Relaxed structures from a DFT study of Al (Fm-3m); under a constant hydrostatic tension of 2 GPa, in tension along [100]

They can include metastable forms, forms that only their symmetry keeps from distorting, and reference structures, such as a clean host or a free molecule. Many lattices were held, and may come from another functional.

The crystal (Al), relaxed in r2SCAN with its tensile strain held at 1% and its other strains free, under a hydrostatic tension of 2 GPa:
{"group": "I4/mmm", "cell": {"a": 2.833, "c": 4.059}, "sites": [["Al", "2a", 0, 0, 0]]}

The crystal (Al), relaxed in r2SCAN with its tensile strain held at 2.5% and its other strains free, under a hydrostatic tension of 2 GPa:
{"group": "I4/mmm", "cell": {"a": 2.821, "c": 4.119}, "sites": [["Al", "2a", 0, 0, 0]]}

The crystal (Al), relaxed in r2SCAN with its tensile strain held at 5% and its other strains free, under a hydrostatic tension of 2 GPa:
{"group": "I4/mmm", "cell": {"a": 2.803, "c": 4.219}, "sites": [["Al", "2a", 0, 0, 0]]}

The crystal (Al), relaxed in r2SCAN with its tensile strain held at 7.5% and its other strains free, under a hydrostatic tension of 2 GPa:
{"group": "I4/mmm", "cell": {"a": 2.788, "c": 4.32}, "sites": [["Al", "2a", 0, 0, 0]]}

The crystal (Al), relaxed in r2SCAN with its tensile strain held at 10% and its other strains free, under a hydrostatic tension of 2 GPa:
{"group": "I4/mmm", "cell": {"a": 2.776, "c": 4.42}, "sites": [["Al", "2a", 0, 0, 0]]}

The crystal (Al), relaxed in r2SCAN with its tensile strain held at 12.5% and its other strains free, under a hydrostatic tension of 2 GPa:
{"group": "I4/mmm", "cell": {"a": 2.766, "c": 4.521}, "sites": [["Al", "2a", 0, 0, 0]]}

The crystal (Al), relaxed in r2SCAN with its tensile strain held at 15% and its other strains free, under a hydrostatic tension of 2 GPa:
{"group": "I4/mmm", "cell": {"a": 2.757, "c": 4.621}, "sites": [["Al", "2a", 0, 0, 0]]}

The crystal (Al), relaxed in r2SCAN with its tensile strain held at 17.5% and its other strains free, under a hydrostatic tension of 2 GPa:
{"group": "I4/mmm", "cell": {"a": 2.749, "c": 4.722}, "sites": [["Al", "2a", 0, 0, 0]]}

The crystal (Al), relaxed in r2SCAN with its tensile strain held at 20% and its other strains free, under a hydrostatic tension of 2 GPa:
{"group": "I4/mmm", "cell": {"a": 2.742, "c": 4.822}, "sites": [["Al", "2a", 0, 0, 0]]}

The crystal (Al), relaxed in r2SCAN with its tensile strain held at 22.5% and its other strains free, under a hydrostatic tension of 2 GPa:
{"group": "I4/mmm", "cell": {"a": 2.738, "c": 4.923}, "sites": [["Al", "2a", 0, 0, 0]]}

The crystal (Al), relaxed in r2SCAN with its tensile strain held at 25% and its other strains free, under a hydrostatic tension of 2 GPa:
{"group": "I4/mmm", "cell": {"a": 2.736, "c": 5.023}, "sites": [["Al", "2a", 0, 0, 0]]}

The crystal (Al), relaxed in r2SCAN with its tensile strain held at 27.5% and its other strains free, under a hydrostatic tension of 2 GPa:
{"group": "I4/mmm", "cell": {"a": 2.732, "c": 5.124}, "sites": [["Al", "2a", 0, 0, 0]]}

The crystal (Al), relaxed in r2SCAN with its tensile strain held at 32.5% and its other strains free, under a hydrostatic tension of 2 GPa:
{"group": "I4/mmm", "cell": {"a": 2.726, "c": 5.324}, "sites": [["Al", "2a", 0, 0, 0]]}

The crystal (Al), relaxed in r2SCAN with its tensile strain held at 35% and its other strains free, under a hydrostatic tension of 2 GPa:
{"group": "I4/mmm", "cell": {"a": 2.724, "c": 5.425}, "sites": [["Al", "2a", 0, 0, 0]]}

The crystal (Al), relaxed in r2SCAN with its tensile strain held at 30% and its other strains free, under a hydrostatic tension of 2 GPa:
{"group": "I4/mmm", "cell": {"a": 2.729, "c": 5.224}, "sites": [["Al", "2a", 0, 0, 0]]}

The crystal (Al), relaxed in PBEsol with its tensile strain held at 1% and its other strains free, under a hydrostatic tension of 2 GPa:
{"group": "I4/mmm", "cell": {"a": 2.854, "c": 4.091}, "sites": [["Al", "2a", 0, 0, 0]]}

The crystal (Al), relaxed in PBEsol with its tensile strain held at 2.5% and its other strains free, under a hydrostatic tension of 2 GPa:
{"group": "I4/mmm", "cell": {"a": 2.841, "c": 4.152}, "sites": [["Al", "2a", 0, 0, 0]]}

The crystal (Al), relaxed in PBEsol with its tensile strain held at 5% and its other strains free, under a hydrostatic tension of 2 GPa:
{"group": "I4/mmm", "cell": {"a": 2.821, "c": 4.253}, "sites": [["Al", "2a", 0, 0, 0]]}

The crystal (Al), relaxed in PBEsol with its tensile strain held at 7.5% and its other strains free, under a hydrostatic tension of 2 GPa:
{"group": "I4/mmm", "cell": {"a": 2.805, "c": 4.354}, "sites": [["Al", "2a", 0, 0, 0]]}

The crystal (Al), relaxed in PBEsol with its tensile strain held at 10% and its other strains free, under a hydrostatic tension of 2 GPa:
{"group": "I4/mmm", "cell": {"a": 2.79, "c": 4.456}, "sites": [["Al", "2a", 0, 0, 0]]}

The crystal (Al), relaxed in PBEsol with its tensile strain held at 12.5% and its other strains free, under a hydrostatic tension of 2 GPa:
{"group": "I4/mmm", "cell": {"a": 2.779, "c": 4.557}, "sites": [["Al", "2a", 0, 0, 0]]}

The crystal (Al), relaxed in PBEsol with its tensile strain held at 15% and its other strains free, under a hydrostatic tension of 2 GPa:
{"group": "I4/mmm", "cell": {"a": 2.77, "c": 4.658}, "sites": [["Al", "2a", 0, 0, 0]]}

The crystal (Al), relaxed in PBEsol with its tensile strain held at 17.5% and its other strains free, under a hydrostatic tension of 2 GPa:
{"group": "I4/mmm", "cell": {"a": 2.76, "c": 4.759}, "sites": [["Al", "2a", 0, 0, 0]]}

The crystal (Al), relaxed in PBEsol with its tensile strain held at 20% and its other strains free, under a hydrostatic tension of 2 GPa:
{"group": "I4/mmm", "cell": {"a": 2.753, "c": 4.861}, "sites": [["Al", "2a", 0, 0, 0]]}

The crystal (Al), relaxed in PBEsol with its tensile strain held at 22.5% and its other strains free, under a hydrostatic tension of 2 GPa:
{"group": "I4/mmm", "cell": {"a": 2.749, "c": 4.962}, "sites": [["Al", "2a", 0, 0, 0]]}

The crystal (Al), relaxed in PBEsol with its tensile strain held at 25% and its other strains free, under a hydrostatic tension of 2 GPa:
{"group": "I4/mmm", "cell": {"a": 2.745, "c": 5.063}, "sites": [["Al", "2a", 0, 0, 0]]}

The crystal (Al), relaxed in PBEsol with its tensile strain held at 27.5% and its other strains free, under a hydrostatic tension of 2 GPa:
{"group": "I4/mmm", "cell": {"a": 2.741, "c": 5.164}, "sites": [["Al", "2a", 0, 0, 0]]}

The crystal (Al), relaxed in PBEsol with its tensile strain held at 30% and its other strains free, under a hydrostatic tension of 2 GPa:
{"group": "I4/mmm", "cell": {"a": 2.737, "c": 5.266}, "sites": [["Al", "2a", 0, 0, 0]]}

The crystal (Al), relaxed in PBEsol with its tensile strain held at 32.5% and its other strains free, under a hydrostatic tension of 2 GPa:
{"group": "I4/mmm", "cell": {"a": 2.733, "c": 5.367}, "sites": [["Al", "2a", 0, 0, 0]]}

The crystal (Al), relaxed in PBEsol with its tensile strain held at 37.5% and its other strains free, under a hydrostatic tension of 2 GPa:
{"group": "I4/mmm", "cell": {"a": 2.727, "c": 5.569}, "sites": [["Al", "2a", 0, 0, 0]]}

The crystal (Al), relaxed in PBEsol with its tensile strain held at 40% and its other strains free, under a hydrostatic tension of 2 GPa:
{"group": "I4/mmm", "cell": {"a": 2.724, "c": 5.671}, "sites": [["Al", "2a", 0, 0, 0]]}

The crystal (Al), relaxed in PBEsol with its tensile strain held at 42.5% and its other strains free, under a hydrostatic tension of 2 GPa:
{"group": "I4/mmm", "cell": {"a": 2.721, "c": 5.772}, "sites": [["Al", "2a", 0, 0, 0]]}

The crystal (Al), relaxed in PBEsol with its tensile strain held at 35% and its other strains free, under a hydrostatic tension of 2 GPa:
{"group": "I4/mmm", "cell": {"a": 2.73, "c": 5.468}, "sites": [["Al", "2a", 0, 0, 0]]}

The crystal (Al), relaxed in RPBE with its tensile strain held at 1% and its other strains free, under a hydrostatic tension of 2 GPa:
{"group": "I4/mmm", "cell": {"a": 2.89, "c": 4.142}, "sites": [["Al", "2a", 0, 0, 0]]}

The crystal (Al), relaxed in RPBE with its tensile strain held at 2.5% and its other strains free, under a hydrostatic tension of 2 GPa:
{"group": "I4/mmm", "cell": {"a": 2.876, "c": 4.203}, "sites": [["Al", "2a", 0, 0, 0]]}

The crystal (Al), relaxed in RPBE with its tensile strain held at 5% and its other strains free, under a hydrostatic tension of 2 GPa:
{"group": "I4/mmm", "cell": {"a": 2.856, "c": 4.306}, "sites": [["Al", "2a", 0, 0, 0]]}

The crystal (Al), relaxed in RPBE with its tensile strain held at 7.5% and its other strains free, under a hydrostatic tension of 2 GPa:
{"group": "I4/mmm", "cell": {"a": 2.838, "c": 4.408}, "sites": [["Al", "2a", 0, 0, 0]]}

The crystal (Al), relaxed in RPBE with its tensile strain held at 10% and its other strains free, under a hydrostatic tension of 2 GPa:
{"group": "I4/mmm", "cell": {"a": 2.824, "c": 4.511}, "sites": [["Al", "2a", 0, 0, 0]]}

The crystal (Al), relaxed in RPBE with its tensile strain held at 12.5% and its other strains free, under a hydrostatic tension of 2 GPa:
{"group": "I4/mmm", "cell": {"a": 2.812, "c": 4.613}, "sites": [["Al", "2a", 0, 0, 0]]}

The crystal (Al), relaxed in RPBE with its tensile strain held at 15% and its other strains free, under a hydrostatic tension of 2 GPa:
{"group": "I4/mmm", "cell": {"a": 2.802, "c": 4.716}, "sites": [["Al", "2a", 0, 0, 0]]}

The crystal (Al), relaxed in RPBE with its tensile strain held at 17.5% and its other strains free, under a hydrostatic tension of 2 GPa:
{"group": "I4/mmm", "cell": {"a": 2.793, "c": 4.818}, "sites": [["Al", "2a", 0, 0, 0]]}

The crystal (Al), relaxed in RPBE with its tensile strain held at 20% and its other strains free, under a hydrostatic tension of 2 GPa:
{"group": "I4/mmm", "cell": {"a": 2.786, "c": 4.921}, "sites": [["Al", "2a", 0, 0, 0]]}

The crystal (Al), relaxed in RPBE with its tensile strain held at 22.5% and its other strains free, under a hydrostatic tension of 2 GPa:
{"group": "I4/mmm", "cell": {"a": 2.782, "c": 5.023}, "sites": [["Al", "2a", 0, 0, 0]]}

The crystal (Al), relaxed in RPBE with its tensile strain held at 25% and its other strains free, under a hydrostatic tension of 2 GPa:
{"group": "I4/mmm", "cell": {"a": 2.778, "c": 5.126}, "sites": [["Al", "2a", 0, 0, 0]]}

The crystal (Al), relaxed in RPBE with its tensile strain held at 27.5% and its other strains free, under a hydrostatic tension of 2 GPa:
{"group": "I4/mmm", "cell": {"a": 2.774, "c": 5.228}, "sites": [["Al", "2a", 0, 0, 0]]}

The crystal (Al), relaxed in RPBE with its tensile strain held at 30% and its other strains free, under a hydrostatic tension of 2 GPa:
{"group": "I4/mmm", "cell": {"a": 2.77, "c": 5.331}, "sites": [["Al", "2a", 0, 0, 0]]}

The crystal (Al), relaxed in RPBE with its tensile strain held at 35% and its other strains free, under a hydrostatic tension of 2 GPa:
{"group": "I4/mmm", "cell": {"a": 2.763, "c": 5.536}, "sites": [["Al", "2a", 0, 0, 0]]}

The crystal (Al), relaxed in RPBE with its tensile strain held at 37.5% and its other strains free, under a hydrostatic tension of 2 GPa:
{"group": "I4/mmm", "cell": {"a": 2.761, "c": 5.638}, "sites": [["Al", "2a", 0, 0, 0]]}

The crystal (Al), relaxed in RPBE with its tensile strain held at 40% and its other strains free, under a hydrostatic tension of 2 GPa:
{"group": "I4/mmm", "cell": {"a": 2.758, "c": 5.741}, "sites": [["Al", "2a", 0, 0, 0]]}

The crystal (Al), relaxed in RPBE with its tensile strain held at 32.5% and its other strains free, under a hydrostatic tension of 2 GPa:
{"group": "I4/mmm", "cell": {"a": 2.767, "c": 5.433}, "sites": [["Al", "2a", 0, 0, 0]]}
